Relaxed point defects in BaZn2As2 (P-3m1)

Each is one defect in a periodic cell, named by the atoms that it adds and removes. Nearby atoms may have rearranged, and its site needn't be the most stable one. Unless it was free, the lattice is the bulk crystal's, which may come from another functional.

One Zn vacancy (As24Ba12Zn23), relaxed in r2SCAN:
59
Lattice="8.5578 0 -7.5937 -4.2789 7.4112 -7.5937 0 0 22.7812" pbc="T T T"
Zn 4.293 4.942 -10.437
As 2.155 6.181 -9.767
Ba 2.161 3.699 -7.598
Ba 0.038 7.407 -7.605
As 6.345 1.193 -5.436
As 0.032 4.918 -5.427
As 4.289 4.933 -5.412
Zn 4.267 2.415 -4.748
Zn -2.082 6.192 -4.747
Zn 2.16 6.163 -4.727
Zn 6.531 1.3 -2.957
Zn 2.145 1.246 -2.849
Zn -0.012 4.938 -2.847
Zn 4.273 4.927 -2.845
As 0.001 2.469 -2.156
As 4.281 2.468 -2.167
As -2.138 6.177 -2.166
As 2.127 6.17 -2.151
Ba 6.407 3.691 -0.008
Ba -4.26 7.406 -0.009
Ba 4.264 7.396 -0.004
Ba 0.001 0.028 0.067
Ba -2.11 3.692 0.067
Ba 2.118 3.687 0.067
As 2.212 1.191 2.159
As 6.454 1.217 2.177
As 4.27 4.936 2.182
As 0.003 5.026 2.157
Zn 4.291 2.418 2.842
Zn -2.1 6.21 2.842
Zn 2.099 6.214 2.846
Zn 2.028 1.302 4.64
Zn -0.003 4.811 4.637
Zn 6.407 1.242 4.747
Zn 4.271 4.953 4.749
As 4.268 2.481 5.419
As -2.142 6.16 5.419
As 2.138 6.175 5.427
As 0.001 2.47 5.513
Ba 4.264 0.034 7.581
Ba 2.134 3.723 7.585
Ba -0.021 7.38 7.581
As 2.138 1.273 9.771
As 6.423 1.271 9.759
As -0.03 4.92 9.771
As 4.282 4.951 9.776
Zn 2.093 6.191 10.436
Zn 0.002 2.47 10.454
Zn 4.282 2.492 10.46
Zn -2.157 6.165 10.46
Zn 2.139 1.221 12.34
Zn 6.426 1.225 12.339
Zn 0.013 4.947 12.341
As 0 2.47 13.038
As 4.29 2.461 13.037
As -2.136 6.19 13.037
Ba -2.143 3.726 15.184
As 2.107 1.219 17.352
Zn 0.002 2.469 18.047
